Relaxed structures from a DFT study of an adlayer of CH2CHCH2 on Ni/Si-terminated NiSi(111)

They can include metastable forms and reference structures, such as a clean host or a free molecule. Learned potentials proposed many of the starting structures, and made any amorphous part.

A slab (C21H35Ni42Si48), relaxed in rev-vdW-DF2 with the first 51 atoms held:
146
Lattice="12.2077 0 0 -3.6401 9.4845 0 0 0 27.5" pbc="T T F"
Si 10.925 0.632 6
Si 5.643 3.794 6
Si 0.36 6.955 6
Ni 10.224 2.833 6.214
Ni 4.942 5.995 6.214
Ni -0.341 9.156 6.214
Si 5.426 0.475 6.349
Si 0.144 3.637 6.349
Si 7.069 6.798 6.349
Si 1.746 1.488 6.425
Si 8.671 4.65 6.425
Si 3.389 7.811 6.425
Ni 3.874 2.291 6.56
Ni -1.409 5.453 6.56
Ni 5.516 8.614 6.56
Si 8.455 1.331 6.774
Si 3.172 4.492 6.774
Si -2.11 7.654 6.774
Ni 6.365 2.25 7.511
Ni 1.083 5.412 7.511
Ni 8.008 8.573 7.511
Ni -0.119 1.743 7.78
Ni 6.806 4.905 7.78
Ni 1.523 8.066 7.78
Si 9.998 2.662 8.517
Si 4.716 5.824 8.517
Si -0.567 8.985 8.517
Ni 2.372 1.702 8.731
Ni 9.297 4.863 8.731
Ni 4.015 8.025 8.731
Si 6.102 0.357 8.942
Si 4.499 2.505 8.866
Si 0.82 3.518 8.942
Si -0.783 5.667 8.866
Si 7.745 6.68 8.942
Si 6.142 8.828 8.866
Ni 8.229 1.16 9.077
Ni 2.947 4.321 9.077
Ni -2.336 7.483 9.077
Si 0.603 0.2 9.291
Si 7.528 3.361 9.291
Si 2.246 6.522 9.291
Ni 10.721 1.119 10.028
Ni 5.438 4.28 10.028
Ni 0.156 7.441 10.028
Ni 4.236 0.612 10.296
Ni -1.046 3.773 10.296
Ni 5.879 6.934 10.296
Si 2.147 1.531 11.033
Si 9.072 4.692 11.033
Si 3.789 7.854 11.033
Ni 6.728 0.592 11.314
Ni 1.462 3.741 11.35
Si 8.866 1.368 11.426
Si 5.243 2.393 11.414
Si -0.093 5.546 11.375
Ni 8.325 6.891 11.384
Si 6.843 8.707 11.352
Si 3.615 4.503 11.473
Si -1.716 7.626 11.482
Ni 7.373 3.19 11.643
Ni 2.084 6.333 11.569
Ni -3.205 9.479 11.554
Si -0.279 2.208 11.69
Si 1.337 8.537 11.681
Si 6.537 5.382 11.882
Ni 9.814 3.136 12.549
Ni -0.835 9.413 12.644
Ni 4.437 6.27 12.747
Ni 4.962 8.876 12.684
Ni 3.378 2.504 12.757
Ni -2.009 5.683 12.796
Ni 0.544 5.69 13.505
Ni 7.456 8.881 13.507
Ni 5.848 2.433 13.618
Si 6.617 0.037 13.656
Ni -0.565 1.949 13.836
Si 1.265 3.37 13.787
Ni 1.107 8.204 13.828
Si 0.954 0.372 13.946
Si 9.593 1.095 13.86
Si 8.124 3.98 13.868
Si 8.154 6.647 13.893
Si 4.351 4.195 14.041
Si -0.957 7.364 14.014
Si 2.582 6.566 14.055
Ni 6.313 5.234 14.209
Si 4.156 0.897 14.286
Si -0.982 4.191 14.3
Si 5.776 7.531 14.383
C 7.025 1.23 15.131
C 8.481 1.61 15.302
H 6.409 2.19 15.266
C 8.581 3.103 15.512
C 2.075 3.361 15.518
H 2.42 2.334 15.645
C 3.233 4.324 15.626
C 8.987 6.812 15.606
C -1.989 7.69 15.621
C -2.371 9.167 15.705
H 9.589 3.361 15.83
C 2.79 5.782 15.801
H 9.223 5.78 15.876
H 6.651 0.671 16.001
H 2.049 0.261 16.2
H 8.894 1.104 16.185
C -0.852 4.505 16.24
C 5.293 7.985 16.213
H 4.299 8.46 16.208
C 4.236 0.931 16.274
H 7.919 3.391 16.331
H 1.343 3.534 16.316
H 6.059 3.788 16.312
C 6.138 4.887 16.319
H 0.139 4.987 16.263
H 1.831 5.867 16.34
H 8.238 7.149 16.335
H -3.297 9.319 16.282
H 3.519 6.358 16.382
H 4.98 1.712 16.496
H 3.86 4.016 16.479
H -1.321 7.434 16.464
H 1.849 8.591 16.498
H -1.545 5.285 16.573
H 5.152 5.261 16.594
H 3.319 1.303 16.746
H 5.15 7 16.672
H -0.433 2.423 16.921
C 0.987 9.123 16.921
H 7.276 8.52 17.059
C 6.206 8.713 17.149
C -0.895 3.374 17.219
H 8.104 4.954 17.358
C 7.061 5.277 17.412
C 0.363 8.568 17.967
C 9.437 0.016 18.15
H 8.378 0.24 18.318
C 10.744 3.469 18.426
H 0.708 7.626 18.398
H -0.511 9.035 18.429
C 6.699 5.925 18.532
H 5.676 6.268 18.704
H 10.149 0.456 18.847
H 10.256 4.392 18.753
H 10.744 2.637 19.13
H 7.42 6.132 19.325

A slab (C21H35Ni42Si48), relaxed in rev-vdW-DF2 with the first 51 atoms held:
146
Lattice="12.2077 0 0 -3.6401 9.4845 0 0 0 27.5" pbc="T T F"
Si 10.925 0.632 6
Si 5.643 3.794 6
Si 0.36 6.955 6
Ni 10.224 2.833 6.214
Ni 4.942 5.995 6.214
Ni -0.341 9.156 6.214
Si 5.426 0.475 6.349
Si 0.144 3.637 6.349
Si 7.069 6.798 6.349
Si 1.746 1.488 6.425
Si 8.671 4.65 6.425
Si 3.389 7.811 6.425
Ni 3.874 2.291 6.56
Ni -1.409 5.453 6.56
Ni 5.516 8.614 6.56
Si 8.455 1.331 6.774
Si 3.172 4.492 6.774
Si -2.11 7.654 6.774
Ni 6.365 2.25 7.511
Ni 1.083 5.412 7.511
Ni 8.008 8.573 7.511
Ni -0.119 1.743 7.78
Ni 6.806 4.905 7.78
Ni 1.523 8.066 7.78
Si 9.998 2.662 8.517
Si 4.716 5.824 8.517
Si -0.567 8.985 8.517
Ni 2.372 1.702 8.731
Ni 9.297 4.863 8.731
Ni 4.015 8.025 8.731
Si 6.102 0.357 8.942
Si 4.499 2.505 8.866
Si 0.82 3.518 8.942
Si -0.783 5.667 8.866
Si 7.745 6.68 8.942
Si 6.142 8.828 8.866
Ni 8.229 1.16 9.077
Ni 2.947 4.321 9.077
Ni -2.336 7.483 9.077
Si 0.603 0.2 9.291
Si 7.528 3.361 9.291
Si 2.246 6.522 9.291
Ni 10.721 1.119 10.028
Ni 5.438 4.28 10.028
Ni 0.156 7.441 10.028
Ni 4.236 0.612 10.296
Ni -1.046 3.773 10.296
Ni 5.879 6.934 10.296
Si 2.147 1.531 11.033
Si 9.072 4.692 11.033
Si 3.789 7.854 11.033
Ni 6.683 0.568 11.347
Ni 1.438 3.749 11.32
Si 5.196 2.385 11.358
Si 3.571 4.519 11.424
Si -0.056 5.555 11.43
Ni 8.375 6.906 11.353
Si 6.813 8.707 11.399
Si 8.844 1.293 11.485
Si -1.678 7.655 11.463
Ni 0.432 0.008 11.566
Ni 7.358 3.156 11.55
Si -0.314 2.216 11.687
Si 6.656 5.366 11.69
Ni 2.085 6.355 11.661
Si 1.27 8.539 11.841
Ni 4.568 6.271 12.504
Ni 3.317 2.55 12.717
Ni 9.704 3.082 12.651
Ni -0.83 9.426 12.695
Ni -1.937 5.689 12.785
Ni 4.88 8.838 12.848
Ni 5.813 2.545 13.505
Ni 7.473 8.872 13.523
Ni 0.536 5.583 13.631
Si 1.315 3.242 13.665
Ni -0.569 1.903 13.831
Ni 6.378 5.116 13.846
Si 8.238 6.528 13.849
Si 2.966 7.232 13.811
Si 4.309 4.278 13.864
Si 0.96 0.321 13.98
Si 6.553 0.325 13.951
Si 7.875 3.519 13.976
Si 9.576 1.033 14.066
Si -0.929 7.364 14.057
Ni 1.047 8.314 14.122
Si 4.16 1.101 14.336
Si -1.167 4.074 14.28
Si 5.983 7.36 14.315
C 1.734 4.468 15.141
C 3.193 4.851 15.314
H 1.125 5.427 15.292
C 3.35 6.348 15.441
C 9.028 6.677 15.598
C -2.012 7.635 15.631
C 7.291 0.515 15.722
C 8.547 1.369 15.693
H 4.376 6.53 15.731
C -2.417 9.108 15.739
C 8.158 2.848 15.753
H 9.363 5.664 15.836
H 2.879 2.358 16.025
H 1.371 3.889 16.003
C 3.852 1.858 16.14
H 4.625 2.647 16.076
H 3.844 8.985 16.091
H 3.583 4.394 16.238
C 0.922 8.2 16.233
H 2.003 0.205 16.251
H 7.211 2.989 16.306
H 8.914 3.443 16.265
C -1.081 4.037 16.252
H 2.73 6.727 16.255
C 6.044 7.55 16.292
H -3.344 9.24 16.324
H 6.551 0.97 16.402
H 0.173 2.219 16.424
H 8.304 6.953 16.367
H 6.939 8.181 16.422
H 0.052 8.845 16.379
H 9.225 1.119 16.529
H -0.305 4.785 16.463
H -1.399 7.392 16.506
H 1.809 8.778 16.506
H 6.907 5.548 16.718
H 5.206 8.142 16.679
H 10.233 4.43 16.753
C -0.68 2.74 16.878
C 6.154 6.267 17.059
H -0.061 6.418 17.11
C 0.792 7.095 17.204
C 3.928 1.294 17.518
H 4.891 0.888 17.841
C 10.948 2.186 17.95
C 5.379 5.918 18.093
H 1.951 1.756 18.165
C 1.575 6.901 18.281
H 11.314 1.247 18.371
C 2.931 1.34 18.414
H 10.09 2.651 18.444
H 4.591 6.575 18.47
H 2.434 7.547 18.486
H 5.502 4.957 18.596
H 1.376 6.099 18.995
H 3.064 0.96 19.427

A slab (C21H35Ni42Si48), relaxed in rev-vdW-DF2 with the first 51 atoms held:
146
Lattice="12.2077 0 0 -3.6401 9.4845 0 0 0 27.5" pbc="T T F"
Si 10.925 0.632 6
Si 5.643 3.794 6
Si 0.36 6.955 6
Ni 10.224 2.833 6.214
Ni 4.942 5.995 6.214
Ni -0.341 9.156 6.214
Si 5.426 0.475 6.349
Si 0.144 3.637 6.349
Si 7.069 6.798 6.349
Si 1.746 1.488 6.425
Si 8.671 4.65 6.425
Si 3.389 7.811 6.425
Ni 3.874 2.291 6.56
Ni -1.409 5.453 6.56
Ni 5.516 8.614 6.56
Si 8.455 1.331 6.774
Si 3.172 4.492 6.774
Si -2.11 7.654 6.774
Ni 6.365 2.25 7.511
Ni 1.083 5.412 7.511
Ni 8.008 8.573 7.511
Ni -0.119 1.743 7.78
Ni 6.806 4.905 7.78
Ni 1.523 8.066 7.78
Si 9.998 2.662 8.517
Si 4.716 5.824 8.517
Si -0.567 8.985 8.517
Ni 2.372 1.702 8.731
Ni 9.297 4.863 8.731
Ni 4.015 8.025 8.731
Si 6.102 0.357 8.942
Si 4.499 2.505 8.866
Si 0.82 3.518 8.942
Si -0.783 5.667 8.866
Si 7.745 6.68 8.942
Si 6.142 8.828 8.866
Ni 8.229 1.16 9.077
Ni 2.947 4.321 9.077
Ni -2.336 7.483 9.077
Si 0.603 0.2 9.291
Si 7.528 3.361 9.291
Si 2.246 6.522 9.291
Ni 10.721 1.119 10.028
Ni 5.438 4.28 10.028
Ni 0.156 7.441 10.028
Ni 4.236 0.612 10.296
Ni -1.046 3.773 10.296
Ni 5.879 6.934 10.296
Si 2.147 1.531 11.033
Si 9.072 4.692 11.033
Si 3.789 7.854 11.033
Ni 6.683 0.568 11.349
Ni 1.433 3.748 11.33
Ni 8.376 6.907 11.349
Si 5.191 2.385 11.362
Si 3.568 4.519 11.418
Si -0.053 5.557 11.417
Si 6.813 8.707 11.397
Si 8.845 1.304 11.479
Si -1.678 7.658 11.457
Ni 0.435 0.009 11.567
Ni 7.356 3.161 11.55
Si -0.321 2.215 11.703
Si 6.649 5.367 11.695
Ni 2.091 6.362 11.656
Si 1.269 8.54 11.843
Ni 4.557 6.275 12.512
Ni 3.312 2.557 12.727
Ni 9.703 3.091 12.659
Ni -0.827 9.431 12.685
Ni -1.933 5.682 12.769
Ni 4.873 8.849 12.846
Ni 5.807 2.568 13.508
Ni 7.473 8.909 13.515
Ni 0.56 5.595 13.601
Si 1.316 3.252 13.685
Si 8.224 6.531 13.792
Si 2.988 7.24 13.843
Si 6.545 0.336 13.932
Ni -0.578 1.932 13.865
Si 4.284 4.29 13.865
Ni 6.36 5.13 13.859
Si 0.974 0.358 13.989
Si 7.873 3.54 13.978
Si -0.932 7.358 14.034
Si 9.558 1.052 14.053
Ni 1.046 8.298 14.125
Si 4.161 1.091 14.329
Si -1.149 4.107 14.291
Si 5.985 7.378 14.295
C 1.72 4.494 15.15
C 3.182 4.862 15.341
H 1.121 5.461 15.265
C 3.39 6.355 15.489
C 8.943 6.763 15.549
C -2.025 7.625 15.584
C 7.241 0.589 15.712
C 8.535 1.387 15.691
H 4.438 6.487 15.738
C -2.352 9.112 15.73
C 8.213 2.878 15.753
H 9.143 5.745 15.889
H 2.895 2.349 16.038
H 4.638 2.67 16.015
H 1.313 3.925 16.003
C 3.882 1.87 16.127
H 2.105 0.178 16.213
H 11.325 1.562 16.238
H 9.031 3.429 16.217
C -1.105 4.389 16.226
H 6.096 4.921 16.219
H 8.19 7.151 16.237
C 6.018 7.762 16.228
H 3.73 9.076 16.152
H 6.495 1.103 16.338
H 3.566 4.373 16.251
H -0.543 5.327 16.339
H 2.838 6.777 16.332
C 0.902 8.148 16.264
H 6.832 8.506 16.321
H 7.314 3.062 16.364
H -1.41 7.311 16.437
H 1.907 8.567 16.384
H -3.245 9.258 16.357
H 9.186 1.111 16.539
H 5.118 8.345 16.461
H 0.18 8.928 16.503
H 10.107 4.689 16.583
C -0.566 2.077 17.153
C -0.589 3.409 17.233
C 6.17 5.407 17.205
H 1.409 6.215 17.255
C 6.16 6.736 17.315
C 0.739 7.083 17.275
C 4.028 1.347 17.515
H 4.996 0.922 17.796
H -0.215 1.458 17.981
H 6.259 4.756 18.076
H 2.105 1.891 18.235
H -0.249 3.876 18.169
C -0.121 7.133 18.312
H 6.243 7.168 18.322
C 3.083 1.458 18.46
H -0.803 7.974 18.455
H -0.148 6.34 19.062
H 3.258 1.118 19.481

A slab (C21H35Ni42Si48), relaxed in rev-vdW-DF2 with the first 51 atoms held:
146
Lattice="12.2077 0 0 -3.6401 9.4845 0 0 0 27.5" pbc="T T F"
Si 10.925 0.632 6
Si 5.643 3.794 6
Si 0.36 6.955 6
Ni 10.224 2.833 6.214
Ni 4.942 5.995 6.214
Ni -0.341 9.156 6.214
Si 5.426 0.475 6.349
Si 0.144 3.637 6.349
Si 7.069 6.798 6.349
Si 1.746 1.488 6.425
Si 8.671 4.65 6.425
Si 3.389 7.811 6.425
Ni 3.874 2.291 6.56
Ni -1.409 5.453 6.56
Ni 5.516 8.614 6.56
Si 8.455 1.331 6.774
Si 3.172 4.492 6.774
Si -2.11 7.654 6.774
Ni 6.365 2.25 7.511
Ni 1.083 5.412 7.511
Ni 8.008 8.573 7.511
Ni -0.119 1.743 7.78
Ni 6.806 4.905 7.78
Ni 1.523 8.066 7.78
Si 9.998 2.662 8.517
Si 4.716 5.824 8.517
Si -0.567 8.985 8.517
Ni 2.372 1.702 8.731
Ni 9.297 4.863 8.731
Ni 4.015 8.025 8.731
Si 6.102 0.357 8.942
Si 4.499 2.505 8.866
Si 0.82 3.518 8.942
Si -0.783 5.667 8.866
Si 7.745 6.68 8.942
Si 6.142 8.828 8.866
Ni 8.229 1.16 9.077
Ni 2.947 4.321 9.077
Ni -2.336 7.483 9.077
Si 0.603 0.2 9.291
Si 7.528 3.361 9.291
Si 2.246 6.522 9.291
Ni 10.721 1.119 10.028
Ni 5.438 4.28 10.028
Ni 0.156 7.441 10.028
Ni 4.236 0.612 10.296
Ni -1.046 3.773 10.296
Ni 5.879 6.934 10.296
Si 2.147 1.531 11.033
Si 9.072 4.692 11.033
Si 3.789 7.854 11.033
Ni 1.439 3.75 11.327
Ni 6.68 0.566 11.364
Si 5.189 2.385 11.356
Si 3.57 4.521 11.418
Si -0.044 5.558 11.411
Ni 8.381 6.904 11.352
Si 6.819 8.706 11.39
Si 8.843 1.29 11.483
Ni 7.358 3.154 11.546
Si -1.673 7.66 11.462
Ni 0.438 0.009 11.569
Si -0.309 2.215 11.688
Si 6.652 5.365 11.694
Ni 2.092 6.361 11.661
Si 1.262 8.538 11.858
Ni 4.558 6.27 12.516
Ni 9.716 3.079 12.642
Ni 3.312 2.558 12.723
Ni -0.83 9.429 12.704
Ni -1.919 5.672 12.756
Ni 4.889 8.829 12.842
Ni 5.813 2.553 13.495
Ni 7.481 8.867 13.51
Ni 0.547 5.582 13.607
Si 1.326 3.236 13.685
Ni -0.55 1.902 13.836
Si 8.224 6.513 13.793
Si 2.977 7.233 13.846
Si 6.537 0.332 13.935
Si 4.288 4.28 13.86
Ni 6.365 5.11 13.854
Si 0.961 0.299 14.006
Si 9.596 1.034 14.035
Si 7.877 3.515 13.953
Si -0.92 7.35 14.042
Ni 1.043 8.316 14.153
Si 4.143 1.134 14.346
Si -1.161 4.078 14.278
Si 5.997 7.356 14.314
C 1.717 4.501 15.127
H 1.123 5.482 15.235
C 3.182 4.848 15.33
C 3.393 6.341 15.492
C 8.998 6.632 15.537
C -2.026 7.566 15.589
C 7.327 0.495 15.687
C 8.578 1.354 15.656
C 8.168 2.825 15.723
H 4.439 6.484 15.746
C -2.399 9.039 15.743
H 9.303 5.61 15.768
H 1.308 3.971 15.997
H 3.881 8.95 16.006
H 4.646 2.734 16.055
H 2.048 0.111 16.235
C 4.162 1.754 16.214
H 8.91 3.429 16.244
C -1.106 4.107 16.246
H 3.545 4.342 16.242
H 6.11 4.856 16.184
H 7.221 2.938 16.275
H 2.835 6.756 16.336
H 8.251 6.893 16.292
C 6.088 7.697 16.258
C 0.896 8.154 16.32
H 6.969 8.362 16.334
H 6.624 0.914 16.419
H 0.103 2.255 16.441
H -1.391 7.265 16.433
H 1.908 8.559 16.443
H -3.302 9.184 16.364
H 9.256 1.116 16.495
H -0.371 4.897 16.469
H 5.258 8.358 16.535
H 0.176 8.928 16.591
H 4.911 1.14 16.729
H 2.125 2.446 16.731
H 10.187 4.487 16.716
C -0.711 2.825 16.906
C 2.999 1.924 17.126
C 6.167 5.317 17.183
H 1.397 6.177 17.215
C 6.172 6.644 17.323
C 0.724 7.04 17.274
C 10.929 2.318 18.008
H 6.225 4.643 18.04
C -0.152 7.022 18.299
H 6.232 7.051 18.343
H 11.278 1.38 18.444
C 2.96 1.511 18.4
H 10.096 2.821 18.508
H -0.841 7.851 18.483
H 3.798 0.975 18.852
H 2.084 1.691 19.025
H -0.189 6.18 18.994

A slab (C24H40Ni42Si48), relaxed in rev-vdW-DF2 with the first 51 atoms held:
154
Lattice="12.2077 0 0 -3.6401 9.4845 0 0 0 27.5" pbc="T T F"
Si 10.925 0.632 6
Si 5.643 3.794 6
Si 0.36 6.955 6
Ni 10.224 2.833 6.214
Ni 4.942 5.995 6.214
Ni -0.341 9.156 6.214
Si 5.426 0.475 6.349
Si 0.144 3.637 6.349
Si 7.069 6.798 6.349
Si 1.746 1.488 6.425
Si 8.671 4.65 6.425
Si 3.389 7.811 6.425
Ni 3.874 2.291 6.56
Ni -1.409 5.453 6.56
Ni 5.516 8.614 6.56
Si 8.455 1.331 6.774
Si 3.172 4.492 6.774
Si -2.11 7.654 6.774
Ni 6.365 2.25 7.511
Ni 1.083 5.412 7.511
Ni 8.008 8.573 7.511
Ni -0.119 1.743 7.78
Ni 6.806 4.905 7.78
Ni 1.523 8.066 7.78
Si 9.998 2.662 8.517
Si 4.716 5.824 8.517
Si -0.567 8.985 8.517
Ni 2.372 1.702 8.731
Ni 9.297 4.863 8.731
Ni 4.015 8.025 8.731
Si 6.102 0.357 8.942
Si 4.499 2.505 8.866
Si 0.82 3.518 8.942
Si -0.783 5.667 8.866
Si 7.745 6.68 8.942
Si 6.142 8.828 8.866
Ni 8.229 1.16 9.077
Ni 2.947 4.321 9.077
Ni -2.336 7.483 9.077
Si 0.603 0.2 9.291
Si 7.528 3.361 9.291
Si 2.246 6.522 9.291
Ni 10.721 1.119 10.028
Ni 5.438 4.28 10.028
Ni 0.156 7.441 10.028
Ni 4.236 0.612 10.296
Ni -1.046 3.773 10.296
Ni 5.879 6.934 10.296
Si 2.147 1.531 11.033
Si 9.072 4.692 11.033
Si 3.789 7.854 11.033
Ni 6.745 0.592 11.303
Si 6.839 8.711 11.34
Si 8.882 1.388 11.412
Si 5.261 2.389 11.39
Ni 1.457 3.731 11.371
Si -0.083 5.538 11.351
Ni 8.327 6.893 11.373
Si 3.607 4.507 11.463
Si -1.72 7.636 11.463
Ni 7.379 3.186 11.633
Ni 2.088 6.341 11.567
Ni -3.211 9.476 11.554
Si 1.345 8.543 11.666
Si -0.317 2.206 11.844
Si 6.543 5.389 11.869
Ni 9.807 3.15 12.587
Ni -0.835 9.426 12.627
Ni 3.414 2.484 12.716
Ni -1.988 5.671 12.746
Ni 4.435 6.285 12.73
Ni 4.965 8.899 12.682
Ni 0.562 5.681 13.475
Ni 7.416 8.887 13.493
Si 6.621 0.039 13.646
Ni 5.853 2.439 13.598
Si 1.181 3.417 13.744
Si 8.122 6.655 13.84
Ni 1.121 8.205 13.807
Si 0.897 0.391 13.913
Si 9.573 1.145 13.855
Si 8.046 3.95 13.854
Si -0.927 7.348 13.921
Si 4.368 4.209 13.983
Ni -0.605 2.028 14.129
Si 2.59 6.57 14.053
Ni 6.295 5.264 14.187
Si 4.167 0.886 14.264
Si -1.015 4.312 14.432
Si 5.744 7.541 14.391
C 7 1.24 15.119
C 8.449 1.626 15.304
H 6.376 2.194 15.253
C 2.123 3.33 15.381
H 2.481 2.304 15.458
C 8.523 3.122 15.511
C 3.247 4.305 15.548
C 9.027 6.758 15.516
C -1.942 7.617 15.503
C -2.312 9.076 15.595
H 9.536 3.436 15.76
C 2.755 5.737 15.776
H 9.271 5.727 15.784
H 2.156 0.149 16.03
H 6.621 0.679 15.986
H 11.122 0.657 16.151
C 4.229 0.955 16.25
H 8.846 1.104 16.186
C 11.407 1.712 16.223
H 1.395 3.45 16.192
C 5.19 7.956 16.211
H 4.195 8.429 16.161
H 7.878 3.417 16.343
H 6.031 3.802 16.263
C -0.796 4.827 16.337
C 6.08 4.902 16.268
H -0.273 5.792 16.284
H 1.768 5.753 16.265
H 8.307 7.112 16.274
H -3.168 9.18 16.27
H 3.86 3.972 16.402
H 3.43 6.309 16.421
H -1.293 7.382 16.36
H 4.948 1.762 16.468
H 5.082 5.243 16.54
H 1.829 8.603 16.48
H 10.507 2.223 16.577
H -0.026 4.086 16.594
H 5.023 6.951 16.611
H 3.299 1.313 16.71
C 1.009 9.174 16.933
H 1.226 1.463 17.102
C 0.223 1.839 17.292
H 8.047 5.114 17.284
H 7.086 8.385 17.287
C 6.022 8.634 17.252
C 6.982 5.322 17.364
C -1.723 4.827 17.505
H 9.866 3.937 17.653
C 0.461 8.699 18.058
C 5.523 9.424 18.211
H 8.097 0.188 18.253
C -1.783 5.777 18.446
H -1.182 6.686 18.393
C 0.003 2.297 18.538
C 6.569 5.886 18.511
H 0.839 7.789 18.527
H -0.371 9.208 18.553
H 5.519 6.126 18.699
H -0.964 2.682 18.861
H 9.803 0.358 18.989
H 0.803 2.295 19.282
H 9.767 5.669 19.31
H 7.275 6.137 19.305

A slab (C24H40Ni42Si48), relaxed in rev-vdW-DF2 with the first 51 atoms held:
154
Lattice="12.2077 0 0 -3.6401 9.4845 0 0 0 27.5" pbc="T T F"
Si 10.925 0.632 6
Si 5.643 3.794 6
Si 0.36 6.955 6
Ni 10.224 2.833 6.214
Ni 4.942 5.995 6.214
Ni -0.341 9.156 6.214
Si 5.426 0.475 6.349
Si 0.144 3.637 6.349
Si 7.069 6.798 6.349
Si 1.746 1.488 6.425
Si 8.671 4.65 6.425
Si 3.389 7.811 6.425
Ni 3.874 2.291 6.56
Ni -1.409 5.453 6.56
Ni 5.516 8.614 6.56
Si 8.455 1.331 6.774
Si 3.172 4.492 6.774
Si -2.11 7.654 6.774
Ni 6.365 2.25 7.511
Ni 1.083 5.412 7.511
Ni 8.008 8.573 7.511
Ni -0.119 1.743 7.78
Ni 6.806 4.905 7.78
Ni 1.523 8.066 7.78
Si 9.998 2.662 8.517
Si 4.716 5.824 8.517
Si -0.567 8.985 8.517
Ni 2.372 1.702 8.731
Ni 9.297 4.863 8.731
Ni 4.015 8.025 8.731
Si 6.102 0.357 8.942
Si 4.499 2.505 8.866
Si 0.82 3.518 8.942
Si -0.783 5.667 8.866
Si 7.745 6.68 8.942
Si 6.142 8.828 8.866
Ni 8.229 1.16 9.077
Ni 2.947 4.321 9.077
Ni -2.336 7.483 9.077
Si 0.603 0.2 9.291
Si 7.528 3.361 9.291
Si 2.246 6.522 9.291
Ni 10.721 1.119 10.028
Ni 5.438 4.28 10.028
Ni 0.156 7.441 10.028
Ni 4.236 0.612 10.296
Ni -1.046 3.773 10.296
Ni 5.879 6.934 10.296
Si 2.147 1.531 11.033
Si 9.072 4.692 11.033
Si 3.789 7.854 11.033
Ni 6.743 0.592 11.309
Si 6.839 8.71 11.34
Si 8.879 1.392 11.406
Si 5.259 2.389 11.392
Ni 1.449 3.731 11.38
Si -0.092 5.539 11.356
Ni 8.33 6.895 11.364
Si 3.6 4.501 11.455
Si -1.72 7.64 11.463
Ni 7.379 3.19 11.636
Ni 2.083 6.342 11.566
Ni -3.21 9.481 11.554
Si 1.342 8.545 11.671
Si -0.318 2.207 11.857
Si 6.548 5.389 11.865
Ni 9.813 3.149 12.578
Ni -0.84 9.43 12.632
Ni 3.406 2.485 12.716
Ni 4.436 6.278 12.704
Ni 4.963 8.907 12.684
Ni -2.002 5.679 12.76
Ni 0.551 5.699 13.48
Ni 7.416 8.902 13.484
Ni 5.856 2.43 13.596
Si 6.621 0.033 13.66
Si 1.183 3.437 13.763
Si 8.073 3.981 13.848
Si 8.126 6.667 13.837
Ni 1.112 8.217 13.814
Si 0.898 0.413 13.92
Si 9.568 1.163 13.852
Si -0.94 7.362 13.933
Si 4.385 4.197 13.963
Si 2.585 6.58 14.03
Ni -0.612 2.043 14.157
Ni 6.302 5.27 14.182
Si 4.153 0.901 14.271
Si -1.019 4.332 14.442
Si 5.706 7.525 14.36
C 6.995 1.254 15.114
C 8.443 1.646 15.3
H 6.364 2.202 15.258
C 2.126 3.393 15.402
H 2.45 2.359 15.507
C 8.514 3.142 15.507
C 3.288 4.329 15.532
C 9.004 6.798 15.531
C -1.954 7.643 15.514
C -2.312 9.105 15.607
C 2.882 5.785 15.746
H 9.519 3.454 15.791
H 9.232 5.768 15.815
H 2.159 0.176 16.04
H 6.633 0.675 15.977
H 11.153 0.662 16.196
H 8.82 1.13 16.194
H 1.412 3.565 16.216
H 3.692 6.326 16.245
C 5.661 8.077 16.212
H 6.4 8.895 16.249
C 4.202 0.996 16.251
C 11.395 1.728 16.268
H 7.841 3.429 16.318
H 5.973 3.861 16.288
C -0.79 4.853 16.342
C 6.094 4.956 16.294
H -0.235 5.801 16.286
H 8.29 7.176 16.283
H -3.161 9.209 16.291
H 3.908 3.993 16.382
H 1.978 5.883 16.374
H -1.308 7.399 16.372
H 1.641 8.553 16.442
H 4.96 1.769 16.465
H 10.484 2.222 16.619
H -0.044 4.087 16.596
H 5.129 5.387 16.56
H 3.29 1.406 16.704
H 6.19 7.25 16.709
H 3.52 8.05 16.863
C 0.924 9.209 16.952
H 1.227 1.528 17.127
C 4.507 8.456 17.088
C 0.217 1.88 17.33
H 8.067 5.02 17.326
C 7.02 5.307 17.397
C -1.708 4.87 17.515
H 9.879 3.983 17.672
C 0.441 8.824 18.138
C 4.616 9.244 18.166
H -1.144 6.727 18.393
H 9.213 0.201 18.461
C -1.75 5.822 18.455
C 6.648 5.919 18.536
C -0.005 2.332 18.577
H 0.78 7.901 18.612
H 5.62 6.246 18.714
H -0.297 9.422 18.681
H 3.747 9.471 18.787
H -0.982 2.686 18.908
H 0.799 2.353 19.316
H 9.809 5.721 19.326
H 7.37 6.117 19.331
